Relaxed point defects in Cd11Si4O18F2 (P4mm)

Each is one defect in a periodic cell, named by the atoms that it adds and removes. Nearby atoms may have rearranged, and its site needn't be the most stable one. Unless it was free, the lattice is the bulk crystal's, which may come from another functional.

O in place of one Si atom (Cd22F4O37Si7, charge +1, atomic moments summing to 0.9 μB), loosely relaxed in r2SCAN:
70
Lattice="-6.9579 -6.9579 0 6.9579 -6.9579 0 0 -6.9579 9.5929" pbc="T T T"
Si -0.005 -10.441 0.068
Si 3.473 -6.96 0.097
Si -0.005 -3.484 0.069
O -3.488 -6.957 0.223
O -4.612 -6.965 0.942
O -2.355 -6.964 0.936
O 0.059 -11.761 1.019
O -0.066 -9.131 1.032
O 2.152 -6.962 1.037
O 4.796 -6.96 1.036
O -0.064 -4.802 1.022
O 0.057 -2.171 1.031
O 3.475 -10.453 1.897
O -3.483 -10.43 1.9
Cd -1.785 -12.113 2.212
Cd 1.778 -8.767 2.214
Cd 5.168 -8.767 2.212
Cd 1.778 -5.156 2.214
Cd 1.789 -12.073 2.307
Cd -5.168 -8.808 2.31
Cd -1.804 -8.806 2.306
Cd -1.801 -5.115 2.304
F 0.414 -13.918 2.993
F -0.433 -6.961 2.992
O -3.482 -12.608 3.767
O 3.473 -12.604 3.8
O -5.65 -10.495 3.838
O -1.316 -10.493 3.835
O 1.309 -10.387 3.836
O 5.639 -10.386 3.835
O -3.486 -8.276 3.803
O 3.473 -8.273 3.766
Cd -3.482 -10.476 4.537
Cd 3.475 -10.404 4.54
Si 3.474 -6.962 4.733
Si -0.004 -10.438 4.791
Si -3.485 -6.96 4.77
Si -0.006 -3.481 4.79
Cd 0.003 -13.917 5.123
Cd -0.016 -6.96 5.12
O -2.16 -13.922 5.71
O 2.148 -6.961 5.706
O 0.037 -16.089 5.783
O 2.172 -13.916 5.771
O 0.038 -11.746 5.783
O -0.046 -9.13 5.782
O -2.185 -6.959 5.771
O -0.05 -4.79 5.782
O 3.479 -10.488 6.697
O -3.481 -10.381 6.693
Cd -1.707 -15.718 7.164
Cd 1.801 -15.674 7.226
Cd 1.806 -12.153 7.223
Cd 5.139 -12.154 7.222
Cd -5.271 -12.111 7.157
Cd -1.697 -12.116 7.163
Cd -1.813 -8.72 7.225
Cd 1.688 -8.749 7.173
F 0.027 -13.914 7.573
F -0.041 -6.962 7.572
O -3.485 -15.397 8.38
O -3.487 -12.422 8.354
O -1.304 -17.441 8.662
O 1.29 -17.348 8.659
O 3.473 -15.214 8.686
O 3.471 -12.617 8.69
O 1.291 -10.481 8.659
O -1.302 -10.393 8.663
Cd -3.485 -10.433 9.345
Cd 3.473 -10.441 9.347

Cd in place of one F atom (Cd23F3O36Si8, charge +1), relaxed in r2SCAN:
70
Lattice="-6.9579 -6.9579 0 6.9579 -6.9579 0 0 -6.9579 9.5929" pbc="T T T"
Si 0 -10.405 0.004
Si -3.447 -6.959 0.011
Si 3.457 -6.959 0.018
Si 0 -3.501 0.022
O 0.001 -8.999 0.861
O -2.041 -6.956 0.871
O 2.054 -6.957 0.878
O 0.001 -4.906 0.882
O 0 -11.625 1.053
O -4.668 -6.961 1.059
O 4.681 -6.959 1.062
O -0.001 -2.28 1.069
O -3.479 -10.438 1.872
O 3.477 -10.437 1.872
Cd -1.777 -12.134 2.238
Cd 1.777 -12.137 2.234
Cd -1.804 -8.765 2.232
Cd 1.804 -8.769 2.233
Cd -5.172 -8.741 2.242
Cd 5.171 -8.741 2.245
Cd -1.811 -5.151 2.239
Cd 1.811 -5.149 2.241
F 0.001 -13.904 2.975
F 0.011 -6.972 2.951
O -3.493 -12.607 3.792
O 3.493 -12.608 3.788
O -5.646 -10.453 3.794
O 5.645 -10.455 3.794
O -1.309 -10.419 3.783
O 1.309 -10.424 3.784
O -3.459 -8.27 3.788
O 3.458 -8.272 3.791
Cd -3.473 -10.44 4.495
Cd 3.473 -10.442 4.495
Si 0 -10.428 4.748
Si -3.468 -6.96 4.751
Si 3.47 -6.96 4.753
Si -0.001 -3.489 4.754
Cd 0.001 -13.913 5.132
Cd 0.001 -6.957 5.122
O -0.001 -16.084 5.744
O -2.169 -13.921 5.74
O 2.169 -13.921 5.741
O -0.002 -11.746 5.738
O 0.001 -9.129 5.757
O -2.171 -6.96 5.761
O 2.172 -6.959 5.764
O 0.001 -4.787 5.765
O -3.47 -10.439 6.664
O 3.471 -10.444 6.664
Cd -1.831 -15.747 7.132
Cd 1.832 -15.742 7.136
Cd -5.181 -12.145 7.184
Cd -1.807 -12.104 7.159
Cd 1.805 -12.109 7.166
Cd 5.182 -12.147 7.185
Cd -1.769 -8.734 7.186
Cd 1.773 -8.737 7.183
F -0.002 -6.967 7.582
O -1.306 -17.409 8.611
O 1.308 -17.409 8.612
O -3.492 -15.222 8.617
O 3.499 -15.222 8.622
O -3.495 -12.608 8.62
O 3.501 -12.609 8.626
O -1.306 -10.416 8.627
O 1.309 -10.415 8.63
Cd 0.003 -13.904 9.226
Cd -3.479 -10.436 9.319
Cd 3.484 -10.436 9.32

Cd in place of one F atom (Cd23F3O36Si8, charge +3), loosely relaxed in r2SCAN:
70
Lattice="-6.9579 -6.9579 0 6.9579 -6.9579 0 0 -6.9579 9.5929" pbc="T T T"
Si 0.002 -10.469 0.088
Si -3.511 -6.957 0.086
Si 3.513 -6.957 0.087
Si 0.002 -3.446 0.088
Cd 0.002 -13.917 0.254
O 0.002 -11.837 1.046
O -4.876 -6.957 1.048
O 4.88 -6.958 1.045
O 0.003 -2.08 1.048
O 0.002 -9.221 1.096
O -2.26 -6.956 1.091
O 2.264 -6.956 1.095
O 0.002 -4.698 1.092
O -3.473 -10.434 1.904
O 3.483 -10.438 1.904
Cd -1.917 -11.995 2.289
Cd 1.921 -11.993 2.292
Cd -5.036 -8.879 2.292
Cd 5.039 -8.877 2.289
Cd -1.745 -8.701 2.312
Cd 1.745 -8.701 2.315
Cd -1.744 -5.21 2.312
Cd 1.745 -5.211 2.314
F -0.001 -6.958 3.029
O -3.478 -12.599 3.858
O 3.482 -12.599 3.86
O -5.639 -10.44 3.862
O -1.312 -10.433 3.859
O 1.318 -10.433 3.861
O 5.646 -10.435 3.86
O -3.478 -8.271 3.86
O 3.478 -8.271 3.858
Cd -3.475 -10.435 4.577
Cd 3.482 -10.435 4.577
Si 0.002 -17.387 4.818
Si -3.471 -13.914 4.816
Si 3.473 -13.914 4.817
Si 0.002 -10.442 4.817
Cd 0.001 -6.956 5.189
Cd 0.001 -13.915 5.29
O 0.004 -16.075 5.819
O -2.159 -13.915 5.817
O 2.161 -13.913 5.819
O 0.002 -11.755 5.818
O 0.002 -9.133 5.818
O -2.175 -6.957 5.817
O 2.177 -6.955 5.816
O 0.001 -4.78 5.818
O -3.473 -10.438 6.74
O 3.486 -10.434 6.74
Cd -5.099 -12.055 7.122
Cd 5.101 -12.058 7.124
Cd -1.857 -8.813 7.124
Cd 1.86 -8.815 7.121
Cd -1.781 -15.697 7.285
Cd 1.78 -15.693 7.29
Cd -1.779 -12.134 7.286
Cd 1.777 -12.138 7.292
F 0 -13.912 7.655
F -0.008 -6.96 7.675
O -1.299 -17.439 8.689
O 1.301 -17.439 8.688
O -3.526 -15.215 8.687
O 3.523 -15.215 8.687
O -3.526 -12.615 8.687
O 3.525 -12.615 8.688
O -1.299 -10.388 8.689
O 1.301 -10.389 8.688
Cd -3.477 -10.436 9.35
Cd 3.481 -10.436 9.35

Cd in place of one F atom (Cd23F3O36Si8, charge +2, atomic moments summing to 0.5 μB), loosely relaxed in r2SCAN:
70
Lattice="-6.9579 -6.9579 0 6.9579 -6.9579 0 0 -6.9579 9.5929" pbc="T T T"
Si -3.448 -6.958 0.001
Si 3.453 -6.958 0.001
Si 0.001 -3.508 0.003
O 0.001 -9.02 0.893
O -2.059 -6.958 0.896
O 2.065 -6.958 0.896
O 0.001 -4.898 0.896
O 0.001 -11.645 1.025
O -4.684 -6.96 1.029
O 4.689 -6.959 1.029
O 0 -2.274 1.033
O -3.477 -10.438 1.878
O 3.479 -10.436 1.878
Cd -1.768 -12.146 2.226
Cd 1.768 -12.148 2.225
Cd -5.185 -8.731 2.227
Cd 5.184 -8.731 2.227
Cd -1.824 -8.786 2.26
Cd 1.824 -8.787 2.261
Cd -1.829 -5.131 2.258
Cd 1.829 -5.131 2.259
F 0.007 -6.973 2.924
F -0.002 -13.912 2.95
O -3.473 -12.61 3.798
O 3.473 -12.611 3.796
O -5.649 -10.434 3.799
O -1.307 -10.444 3.799
O 1.308 -10.446 3.799
O 5.65 -10.435 3.799
O -3.485 -8.268 3.8
O 3.484 -8.268 3.802
Cd -3.478 -10.44 4.471
Cd 3.479 -10.44 4.471
Si 0.001 -10.44 4.764
Si -3.48 -6.959 4.763
Si 3.481 -6.959 4.765
Si 0.001 -3.479 4.764
Cd 0.001 -13.914 5.1
Cd 0.001 -6.956 5.109
O 0.001 -16.07 5.765
O -2.154 -13.915 5.767
O 2.155 -13.915 5.768
O 0 -11.76 5.77
O 0.002 -9.134 5.765
O -2.176 -6.958 5.765
O 2.178 -6.957 5.768
O 0.002 -4.781 5.768
O -3.476 -10.437 6.643
O 3.479 -10.437 6.643
Cd -1.883 -15.799 7.071
Cd 1.886 -15.8 7.071
Cd -1.881 -12.032 7.076
Cd 1.884 -12.032 7.076
Cd -5.199 -12.159 7.208
Cd 5.202 -12.16 7.207
Cd -1.755 -8.715 7.206
Cd 1.758 -8.716 7.206
F -0.002 -6.962 7.577
O -1.307 -17.386 8.605
O 1.31 -17.386 8.607
O -3.469 -15.224 8.608
O 3.473 -15.224 8.608
O -3.469 -12.607 8.61
O 3.473 -12.607 8.611
O -1.307 -10.444 8.611
O 1.31 -10.444 8.612
Cd -3.478 -10.435 9.33
Cd 3.483 -10.435 9.33
Cd 0.002 -13.918 9.487
Si 0.001 -17.365 9.592

Cd in place of one O atom (Cd23F4O35Si8, charge +2), relaxed in r2SCAN:
70
Lattice="-6.9579 -6.9579 0 6.9579 -6.9579 0 0 -6.9579 9.5929" pbc="T T T"
Cd 0.029 -6.96 0.236
O 0.051 -9.065 0.93
O -2.082 -6.958 0.94
O 2.146 -6.958 0.937
O 0.049 -4.852 0.926
O 0.028 -11.679 0.978
O -4.692 -6.958 0.976
O 4.761 -6.959 0.993
O 0.029 -2.241 0.982
O -3.435 -10.414 1.847
O 3.523 -10.464 1.85
Cd -1.698 -12.168 2.246
Cd 1.782 -12.152 2.204
Cd 1.915 -8.818 2.242
Cd -5.172 -8.723 2.203
Cd 5.265 -8.704 2.249
Cd 1.91 -5.096 2.243
Cd -1.811 -8.796 2.277
Cd -1.813 -5.123 2.279
F -0.092 -6.952 2.939
F 0.023 -13.924 3.037
O -3.415 -12.606 3.766
O 3.418 -12.607 3.825
O -5.611 -10.457 3.773
O -1.275 -10.427 3.793
O 1.346 -10.411 3.772
O 5.684 -10.45 3.793
O -3.53 -8.268 3.821
O 3.547 -8.267 3.767
Cd -3.443 -10.453 4.47
Cd 3.515 -10.422 4.47
Si -3.382 -13.915 4.737
Si 0.045 -10.417 4.743
Si 0.045 -3.498 4.744
Si 3.412 -13.918 4.78
Cd 0.022 -6.957 5.122
Cd 0.462 -13.915 5.189
O 0.071 -16.102 5.745
O -2.029 -13.912 5.675
O 0.076 -11.728 5.744
O 0.033 -9.108 5.745
O 2.26 -6.959 5.739
O 0.036 -4.807 5.745
O -2.28 -6.957 5.82
O -3.427 -10.445 6.636
O 3.533 -10.431 6.636
Cd 1.946 -15.779 7.026
Cd -1.799 -15.735 7.02
Cd -1.8 -12.089 7.018
Cd 1.945 -12.055 7.028
Cd -5.134 -12.153 7.177
Cd 5.237 -12.126 7.195
Cd -1.72 -8.74 7.199
Cd 1.829 -8.726 7.17
F 0.023 -6.957 7.542
F 0 -13.916 7.63
O 1.354 -17.371 8.586
O -1.256 -17.347 8.579
O -3.406 -15.216 8.581
O 3.487 -15.223 8.598
O -3.404 -12.614 8.582
O 3.487 -12.61 8.597
O -1.256 -10.48 8.578
O 1.354 -10.459 8.585
Cd -3.422 -10.452 9.295
Cd 3.536 -10.42 9.293
Si 0.045 -17.374 9.573
Si -3.429 -13.915 9.574
Si 3.507 -13.916 9.588
Si 0.045 -10.457 9.572

Cd in place of one O atom (Cd23F4O35Si8, charge +4), loosely relaxed in r2SCAN:
70
Lattice="-6.9579 -6.9579 0 6.9579 -6.9579 0 0 -6.9579 9.5929" pbc="T T T"
Si 0.054 -10.436 0.042
Cd 3.459 -10.437 -0.001
Si -0.031 -3.48 0.159
O -4.912 -7.271 0.653
O 2.046 -6.647 0.654
O 4.639 -7.042 1.03
O -2.319 -6.875 1.031
O 0.08 -11.727 1.069
O 0.08 -9.146 1.071
O -0.026 -4.8 1.094
O -0.027 -2.165 1.101
O -3.344 -10.437 1.889
Cd 1.944 -12.716 2.086
O 2.773 -10.436 2.149
Cd 1.947 -8.159 2.088
Cd -1.843 -12.196 2.164
Cd -5.124 -8.856 2.189
Cd -1.844 -8.677 2.165
Cd 1.834 -5.059 2.188
Cd 5.338 -8.579 2.424
Cd -1.616 -5.337 2.422
Cd 0.755 -10.437 2.89
F -0.029 -13.764 3
F -0.028 -7.111 3.003
O -3.51 -12.595 3.791
O 3.423 -12.642 3.8
O -5.635 -10.438 3.794
O 5.653 -10.439 3.799
O -3.511 -8.279 3.79
O 3.426 -8.233 3.804
O -1.066 -10.431 3.872
Cd -3.548 -10.437 4.45
Cd 3.488 -10.438 4.418
Si -3.494 -13.875 4.813
Si -6.932 -10.437 4.769
Si -3.495 -6.998 4.812
Cd 0.008 -13.87 5.178
Cd 0.007 -6.999 5.18
Si -0.768 -10.434 5.497
O 0.042 -16.079 5.749
O -2.158 -13.898 5.754
O 2.164 -13.93 5.82
O -2.159 -6.972 5.752
O 2.164 -6.943 5.821
O 0.043 -4.792 5.753
O 0.058 -11.76 5.944
O 0.054 -9.107 5.952
O -2.255 -10.438 6.198
O 3.467 -10.437 6.561
Cd -1.768 -15.787 7.051
Cd 5.188 -12.043 7.052
Cd 1.874 -12.06 7.208
Cd 1.876 -8.812 7.208
Cd 1.581 -15.511 7.401
Cd -5.378 -12.319 7.404
Cd -1.65 -12.346 7.538
Cd -1.651 -8.525 7.539
F -0.094 -14.016 7.697
F -0.103 -6.847 7.697
O -3.306 -15.233 8.502
O 3.649 -12.596 8.504
O -1.237 -17.393 8.646
O 1.381 -17.393 8.641
O 3.406 -15.264 8.648
O -3.552 -12.567 8.649
O 1.282 -10.435 8.741
O -1.4 -10.436 8.831
Cd 3.533 -10.436 9.309
Si -3.489 -13.975 9.519
Si 3.469 -13.856 9.519

Cd in place of one O atom (Cd23F4O35Si8, charge +3, atomic moments summing to 0.5 μB), relaxed in r2SCAN:
70
Lattice="-6.9579 -6.9579 0 6.9579 -6.9579 0 0 -6.9579 9.5929" pbc="T T T"
Cd 0.031 -6.959 0.182
O 0.063 -9.055 0.911
O -2.058 -6.957 0.914
O 2.135 -6.959 0.947
O 0.065 -4.862 0.909
O -0.004 -11.673 0.996
O -4.67 -6.958 0.969
O 4.748 -6.957 0.995
O -0.005 -2.246 0.998
O 3.529 -10.461 1.865
O -3.43 -10.414 1.864
Cd -1.727 -12.166 2.239
Cd 1.776 -12.148 2.173
Cd -1.788 -8.82 2.245
Cd 1.913 -8.818 2.244
Cd -5.183 -8.727 2.172
Cd 5.229 -8.707 2.238
Cd -1.784 -5.094 2.247
Cd 1.914 -5.099 2.244
F 0.072 -13.918 2.98
F -0.197 -6.958 2.966
O -3.413 -12.608 3.797
O 3.421 -12.592 3.801
O -5.613 -10.454 3.763
O -1.279 -10.439 3.808
O 1.345 -10.421 3.763
O 5.679 -10.431 3.809
O -3.542 -8.28 3.801
O 3.544 -8.264 3.796
Cd -3.454 -10.453 4.468
Cd 3.505 -10.419 4.469
Si 0.051 -10.425 4.741
Si -3.399 -6.957 4.676
Si 0.051 -3.49 4.742
Si -3.412 -13.916 4.762
Cd 0.134 -13.916 5.134
Cd 0.052 -6.957 5.13
O 0.097 -16.067 5.736
O -2.076 -13.916 5.749
O 0.095 -11.763 5.734
O 0.038 -9.13 5.76
O -2.258 -6.959 5.81
O 2.238 -6.957 5.764
O 0.037 -4.785 5.76
O 3.527 -10.463 6.633
O -3.431 -10.413 6.633
Cd -1.846 -15.815 7.001
Cd -1.845 -12.018 7.002
Cd 1.909 -15.833 7.09
Cd 1.907 -11.999 7.09
Cd -5.155 -12.167 7.203
Cd 5.24 -12.143 7.221
Cd -1.718 -8.732 7.22
Cd 1.805 -8.705 7.202
F -0.02 -6.958 7.545
F 0.513 -13.917 7.577
O 1.362 -17.418 8.618
O -1.251 -17.342 8.576
O -3.395 -15.22 8.571
O 3.48 -15.224 8.598
O -3.396 -12.611 8.571
O 3.478 -12.609 8.598
O -1.251 -10.489 8.574
O 1.362 -10.41 8.617
Cd -3.413 -10.451 9.315
Cd 3.544 -10.423 9.314
Si 0.041 -17.382 9.582
Si -3.412 -13.916 9.561
Si 3.492 -13.916 9.589
Si 0.041 -10.45 9.58

Cd in place of one Si atom (Cd23F4O36Si7, charge -1, atomic moments summing to 0.9 μB), relaxed in r2SCAN:
70
Lattice="-6.9579 -6.9579 0 6.9579 -6.9579 0 0 -6.9579 9.5929" pbc="T T T"
Si 0.002 -10.439 0.043
Si -3.478 -6.958 0.014
Si 0.001 -3.476 0.043
Si 3.477 -6.957 0.101
O -4.81 -6.959 0.916
O -2.149 -6.957 0.918
O -0.029 -11.751 0.977
O 0.033 -9.124 0.973
O 2.162 -6.958 1.038
O 4.799 -6.958 1.031
O 0.03 -4.792 0.971
O -0.03 -2.165 0.979
O -3.476 -10.568 1.84
O 3.485 -10.309 1.839
Cd 1.728 -12.138 2.163
Cd -5.229 -8.738 2.163
Cd -1.719 -8.733 2.167
Cd -1.726 -5.176 2.163
Cd -1.78 -12.143 2.259
Cd 1.784 -8.736 2.256
Cd 5.178 -8.729 2.26
Cd 1.78 -5.181 2.255
F -0.028 -13.915 3.034
F 0.013 -6.96 3.027
O 3.481 -12.389 3.435
O -3.474 -8.487 3.431
O -3.481 -12.598 3.792
O -1.301 -10.454 3.812
O -5.653 -10.448 3.81
O 1.305 -10.423 3.81
O 5.656 -10.419 3.812
O 3.479 -8.279 3.793
Cd -3.477 -10.436 4.508
Cd 3.481 -10.44 4.51
Si 3.478 -6.959 4.731
Cd 3.466 -13.919 4.838
Si 0.003 -10.436 4.781
Si 0.003 -3.477 4.781
Cd -0.013 -13.914 5.206
Cd 0.012 -6.956 5.199
O -2.184 -13.915 5.718
O 2.181 -6.959 5.718
O -0.012 -16.102 5.791
O -0.011 -11.726 5.792
O 0.016 -9.143 5.787
O 0.017 -4.769 5.788
O 1.892 -13.914 6.222
O -1.897 -6.956 6.207
O -3.475 -10.448 6.686
O 3.483 -10.424 6.688
Cd -1.797 -15.676 7.18
Cd -5.162 -12.158 7.181
Cd -1.796 -12.155 7.181
Cd 1.793 -8.713 7.184
Cd 1.768 -15.754 7.285
Cd 1.772 -12.072 7.284
Cd 5.188 -12.081 7.282
Cd -1.773 -8.792 7.278
F -0.426 -13.916 7.759
F 0.415 -6.955 7.758
O -1.298 -17.365 8.641
O 1.302 -17.429 8.642
O -3.478 -15.219 8.605
O -3.479 -12.612 8.606
O -1.298 -10.463 8.639
O 1.302 -10.4 8.644
O 3.476 -15.241 8.729
O 3.476 -12.588 8.731
Cd -3.475 -10.474 9.315
Cd 3.483 -10.398 9.319

Si in place of one F atom (Cd22F3O36Si9, charge +3), loosely relaxed in r2SCAN:
70
Lattice="-6.9579 -6.9579 0 6.9579 -6.9579 0 0 -6.9579 9.5929" pbc="T T T"
Si 0.003 -10.629 0.027
Si -3.672 -6.958 0.03
Si 3.683 -6.954 0.016
Si -0.001 -3.277 0.019
Si 0.012 -13.903 0.371
O 5.245 -6.94 0.728
O 0 -1.715 0.739
O 0.019 -12.183 0.763
O -5.223 -6.961 0.775
O -2.621 -6.953 1.248
O 2.648 -6.953 1.249
O 0.005 -4.315 1.249
O 0.006 -9.584 1.251
O -3.477 -10.443 1.936
O 3.49 -10.426 1.937
Cd -1.791 -8.752 2.264
Cd 1.798 -8.741 2.266
Cd -1.786 -5.16 2.266
Cd 1.79 -5.169 2.267
Cd -1.818 -12.114 2.49
Cd 1.835 -12.074 2.458
Cd -5.139 -8.79 2.47
Cd 5.163 -8.753 2.505
F 0.008 -6.955 2.894
O -3.528 -12.602 3.9
O 3.514 -12.601 3.888
O -5.647 -10.474 3.896
O 5.644 -10.479 3.894
O -1.314 -10.401 3.888
O 1.313 -10.4 3.892
O -3.443 -8.27 3.886
O 3.436 -8.269 3.898
Cd -3.479 -10.435 4.575
Cd 3.479 -10.436 4.578
Cd -0.02 -13.92 4.657
Si -0.002 -17.399 4.86
Si -3.49 -13.915 4.863
Si 3.478 -13.915 4.851
Si -0.001 -10.438 4.853
Cd -0.003 -6.96 5.08
O -0.005 -16.065 5.817
O -2.154 -13.915 5.82
O 2.143 -13.917 5.806
O -0.005 -11.774 5.808
O -0.003 -9.105 5.845
O -2.145 -6.959 5.841
O -0.001 -4.82 5.847
O 2.134 -6.96 5.852
O -3.483 -10.438 6.734
O 3.494 -10.424 6.736
Cd -5.053 -12.007 7.075
Cd 5.048 -12.006 7.069
Cd -1.914 -8.871 7.063
Cd 1.911 -8.87 7.069
Cd -1.723 -15.637 7.265
Cd 1.715 -15.63 7.261
Cd -1.721 -12.203 7.267
Cd 1.703 -12.209 7.266
F 0.002 -13.912 7.784
F 0.031 -6.938 8.316
O -1.309 -17.45 8.676
O 1.309 -17.437 8.668
O -3.533 -15.226 8.676
O 3.533 -15.222 8.664
O -3.536 -12.606 8.674
O 3.52 -12.607 8.657
O -1.309 -10.389 8.665
O 1.307 -10.387 8.662
Cd -3.477 -10.431 9.377
Cd 3.477 -10.442 9.377

Si in place of one F atom (Cd22F3O36Si9, charge +5), loosely relaxed in r2SCAN:
70
Lattice="-6.9579 -6.9579 0 6.9579 -6.9579 0 0 -6.9579 9.5929" pbc="T T T"
O 1.703 -6.994 0.668
O -1.706 -6.937 0.687
O -0.027 -8.733 0.844
O 0.026 -5.199 0.808
Si 0.001 -6.959 0.877
O -0.006 -11.344 1.152
O -4.291 -6.958 1.183
O 4.281 -6.968 1.185
O 0.005 -2.605 1.17
O -3.478 -10.44 1.818
O 3.482 -10.436 1.816
Cd -1.774 -12.173 2.197
Cd 1.764 -12.164 2.197
Cd -5.19 -8.706 2.204
Cd 5.197 -8.714 2.202
Cd -1.931 -8.928 2.299
Cd 1.944 -8.912 2.294
Cd -1.94 -5.001 2.293
Cd 1.93 -4.988 2.299
F 0.01 -6.943 2.589
F -0.008 -13.93 2.795
O -3.491 -12.602 3.799
O 3.478 -12.6 3.799
O -1.318 -10.483 3.816
O 1.317 -10.468 3.806
O -5.638 -10.396 3.819
O 5.643 -10.414 3.814
O -3.466 -8.279 3.801
O 3.48 -8.28 3.808
Cd -3.478 -10.441 4.532
Cd 3.479 -10.442 4.529
Si 0.002 -10.456 4.769
Si -6.957 -10.419 4.774
Si -3.468 -6.959 4.758
Si 3.47 -6.959 4.762
Cd 0.003 -13.915 4.977
Cd 0.003 -6.953 5.19
O -2.138 -13.911 5.733
O 2.142 -13.919 5.732
O -0.003 -16.038 5.76
O 0.007 -11.792 5.758
O 0.001 -9.143 5.767
O -2.167 -6.954 5.769
O 2.172 -6.958 5.776
O 0.005 -4.768 5.78
O -3.478 -10.44 6.686
O 3.485 -10.438 6.684
Cd -1.907 -15.814 6.975
Cd 1.909 -15.816 6.976
Cd -1.906 -12.017 6.975
Cd 1.91 -12.016 6.975
Cd -5.204 -12.14 7.239
Cd 5.198 -12.145 7.232
Cd -1.751 -8.732 7.225
Cd 1.76 -8.723 7.231
F 0.002 -6.95 7.617
O -1.305 -17.292 8.613
O 1.305 -17.273 8.627
O -3.395 -15.218 8.594
O 3.419 -15.221 8.579
O -3.407 -12.605 8.593
O 3.395 -12.609 8.597
O -1.299 -10.546 8.616
O 1.309 -10.528 8.609
Cd -3.474 -10.431 9.262
Cd 3.482 -10.434 9.264
Si -3.264 -13.911 9.539
Si 3.262 -13.923 9.533
Si -0.006 -17.197 9.576
Si 0.008 -10.639 9.567

Si in place of one F atom (Cd22F3O36Si9, charge +4, atomic moments summing to 0.5 μB), loosely relaxed in r2SCAN:
70
Lattice="-6.9579 -6.9579 0 6.9579 -6.9579 0 0 -6.9579 9.5929" pbc="T T T"
Si 0.002 -10.635 0.036
Si -3.678 -6.958 0.035
Si 3.681 -6.955 0.031
Si -0.001 -3.277 0.031
Si 0.003 -13.911 0.408
O 0.011 -12.187 0.81
O -5.23 -6.962 0.814
O 5.235 -6.948 0.797
O -0.004 -1.723 0.8
O -2.621 -6.956 1.246
O 0.002 -4.328 1.247
O 0.003 -9.584 1.253
O 2.634 -6.955 1.251
O -3.476 -10.437 1.91
O 3.482 -10.434 1.91
Cd -1.772 -8.731 2.277
Cd 1.775 -8.727 2.279
Cd -1.771 -5.182 2.276
Cd 1.772 -5.184 2.278
Cd -1.885 -12.032 2.394
Cd 1.888 -12.023 2.392
Cd -5.069 -8.847 2.39
Cd 5.075 -8.842 2.393
F 0.006 -6.955 2.879
O -3.497 -12.597 3.88
O 3.498 -12.597 3.878
O -5.64 -10.451 3.879
O 5.642 -10.453 3.878
O -1.316 -10.42 3.877
O 1.319 -10.416 3.881
O -3.458 -8.273 3.878
O 3.465 -8.273 3.879
Cd -3.478 -10.435 4.59
Cd 3.481 -10.436 4.591
Si 0 -17.393 4.838
Si -3.479 -13.914 4.838
Si 3.481 -13.914 4.837
Si 0 -10.435 4.837
Cd -0.002 -13.914 5.006
Cd 0 -6.957 5.068
O -0.002 -16.083 5.834
O -2.169 -13.913 5.836
O 2.17 -13.915 5.832
O 0 -11.746 5.832
O -0.002 -9.096 5.819
O -2.137 -6.955 5.819
O 2.138 -6.957 5.817
O 0 -4.818 5.817
O -3.48 -10.437 6.75
O 3.488 -10.43 6.75
Cd -5.066 -12.021 7.062
Cd 5.064 -12.02 7.062
Cd -1.897 -8.853 7.059
Cd 1.896 -8.853 7.058
Cd -1.757 -15.672 7.272
Cd 1.752 -15.667 7.273
Cd -1.755 -12.164 7.275
Cd 1.745 -12.168 7.279
F 0.004 -13.909 7.632
F 0.014 -6.95 8.359
O -1.306 -17.471 8.681
O 1.306 -17.465 8.675
O -3.556 -15.222 8.677
O 3.554 -15.221 8.675
O -3.559 -12.609 8.678
O 3.546 -12.609 8.671
O -1.307 -10.366 8.673
O 1.305 -10.361 8.672
Cd -3.479 -10.435 9.352
Cd 3.478 -10.437 9.351

Si in place of one O atom (Cd22F4O35Si9, charge +2), loosely relaxed in r2SCAN:
70
Lattice="-6.9579 -6.9579 0 6.9579 -6.9579 0 0 -6.9579 9.5929" pbc="T T T"
Cd 3.306 -10.383 0.057
Si -3.48 -7.03 0.061
Si 3.327 -7.008 0.071
Si -0.006 -3.43 0.157
O -0.382 -11.896 0.601
O -4.853 -7.472 0.785
O 4.726 -7.034 0.867
O -0.001 -9.244 0.993
O 0.082 -4.811 0.983
O 2.111 -7.085 1.134
O -2.261 -6.924 1.099
O -0.024 -2.192 1.19
Cd 1.037 -12.887 1.724
O -3.398 -10.428 1.877
Cd -1.998 -12.178 2.137
O 3.464 -10.403 2.187
Cd -1.719 -8.754 2.183
Cd 5.065 -8.72 2.219
Cd -1.763 -5.062 2.173
Cd -5.098 -9.02 2.322
Cd 1.685 -5.287 2.355
Cd 1.599 -8.729 2.522
F -0.643 -13.901 3.104
F -0.251 -6.608 3.147
O -3.552 -12.565 3.838
O -1.077 -10.62 3.798
Si 1.997 -12.475 3.939
O 5.791 -10.393 3.868
O -3.222 -8.315 3.864
O 3.704 -12.565 3.98
O -5.499 -10.464 4.009
O 3.621 -8.173 3.955
Si 0.271 -9.974 4.424
Cd -3.233 -10.491 4.551
Cd 3.714 -10.236 4.57
Si -3.275 -7.054 4.828
Si -3.49 -13.816 4.861
O 1.315 -11.293 4.876
Si -6.872 -10.468 4.874
Cd -0.201 -13.983 5.181
O 2.061 -13.7 5.23
Cd -0.018 -6.983 5.248
O 2.152 -6.922 5.842
O 0.092 -16.064 5.868
O -2.221 -13.702 5.918
O -0.007 -9.219 5.868
O -0.023 -4.789 5.899
O -2.252 -7.027 6.051
O -3.425 -10.47 6.707
O 3.454 -10.402 6.696
Cd -1.878 -15.767 7.012
Cd 1.865 -15.929 7.159
Cd 1.865 -11.882 7.22
F 0.059 -13.114 7.26
Cd -5.175 -12.164 7.261
Cd 1.766 -8.633 7.305
Cd -1.769 -8.83 7.371
Cd 5.258 -12.26 7.512
Cd -1.954 -12.078 7.476
F -0.02 -6.997 7.677
O -1.333 -17.26 8.491
O -3.307 -15.137 8.506
O 3.304 -15.25 8.619
O 1.29 -17.468 8.664
O 3.336 -12.612 8.707
O 1.249 -10.273 8.692
O -3.646 -12.554 8.868
O -1.405 -10.409 8.863
Cd 3.479 -10.347 9.323
Si -0.09 -17.403 9.54
